Relaxed structures: In0.5625Al0.125Ga0.3125As/GaAs0.5625Sb0.4375 on InP(001)

Each layer is strained to the substrate's lattice, and an alloy is one quasirandom cell.

A superlattice of the two layers (Al2As39Ga33In13Sb9), relaxed in r2SCAN:
96
Lattice="8.3226 0 0 0 8.3226 0 0 0 35.1765" pbc="T T T"
Ga 0.036 4.172 0.629
In 0.007 8.306 0.645
Ga 4.15 0.06 0.674
Ga 4.129 4.107 0.688
As 6.255 4.152 1.977
As 6.139 0.019 2.099
As 2.072 4.236 2.07
As 2.181 8.237 2.148
In 2.098 2.102 3.601
In 6.215 2.126 3.64
Ga 2.123 6.209 3.575
In 6.203 6.206 3.612
As 0.12 6.245 5.014
As 0.017 2.077 5.146
As 4.042 6.133 5.136
As 4.132 2.188 5.231
In 0.071 4.193 6.659
Al 4.104 4.178 6.651
In 0.075 8.291 6.665
In 4.101 8.302 6.656
As 6.137 4.185 8.014
As 6.247 8.316 8.135
As 2.202 4.174 8.234
As 2.091 0.003 8.355
In 6.205 2.127 9.644
Ga 2.118 2.125 9.672
Al 2.116 6.214 9.663
In 6.202 6.211 9.652
As 0.101 2.192 11.081
As 0.095 6.136 11.052
As 4.057 2.084 11.201
As 4.061 6.248 11.17
Ga 0.05 4.182 12.532
Ga 4.116 4.187 12.549
In 0.054 8.309 12.529
Ga 4.097 8.304 12.57
As 6.245 4.169 13.84
As 6.147 8.322 13.92
As 2.082 4.256 13.973
As 2.166 8.225 14.097
In 2.111 2.124 15.496
In 6.207 2.105 15.463
Ga 2.093 6.193 15.51
In 6.228 6.223 15.481
As 8.32 2.103 17.016
As 0.092 6.221 16.971
As 4.067 6.203 17.004
As 4.162 2.109 17.104
Ga 0.09 0.005 18.312
Ga 0.009 4.155 18.403
Ga 4.063 8.295 18.364
Ga 4.151 4.18 18.463
As 2.057 0.009 19.79
As 2.058 4.152 19.806
As 6.265 4.164 19.832
Sb 6.259 8.297 19.813
Ga 2.008 6.239 21.142
Ga 2.07 2.084 21.196
Ga 6.247 2.154 21.299
Ga 6.343 6.141 21.294
As 0.042 2.093 22.636
As 4.113 2.097 22.637
As 0.067 6.225 22.659
Sb 4.122 6.228 22.699
Ga 0.084 0.009 24.02
Ga 0.104 4.15 24.038
Ga 4.061 0.123 24.124
Ga 4.047 4.04 24.148
As 2.039 0.036 25.544
Sb 6.269 0.042 25.562
As 2.04 4.12 25.553
Sb 6.27 4.12 25.568
Ga 2.071 6.229 26.884
Ga 1.983 2.09 26.993
Ga 6.238 6.246 27.075
Ga 6.366 2.077 27.193
As 0.071 2.096 28.566
Sb 4.118 2.081 28.557
Sb 0.05 6.233 28.562
Sb 4.1 6.232 28.561
Ga 0.114 0.112 30.011
Ga 4.033 0.002 30.124
Ga 0.033 4.054 30.076
Ga 4.138 4.147 30.156
Sb 6.273 0.033 31.509
As 2.065 4.123 31.516
As 6.262 4.104 31.481
As 2.034 0.035 31.555
Ga 6.351 6.122 32.888
Ga 1.984 6.218 32.852
Ga 2.085 2.104 32.977
Ga 6.225 2.175 33.046
As 0.013 6.137 34.317
Sb 4.16 6.23 34.332
As 4.128 2.099 34.43
As 0.021 2.181 34.362
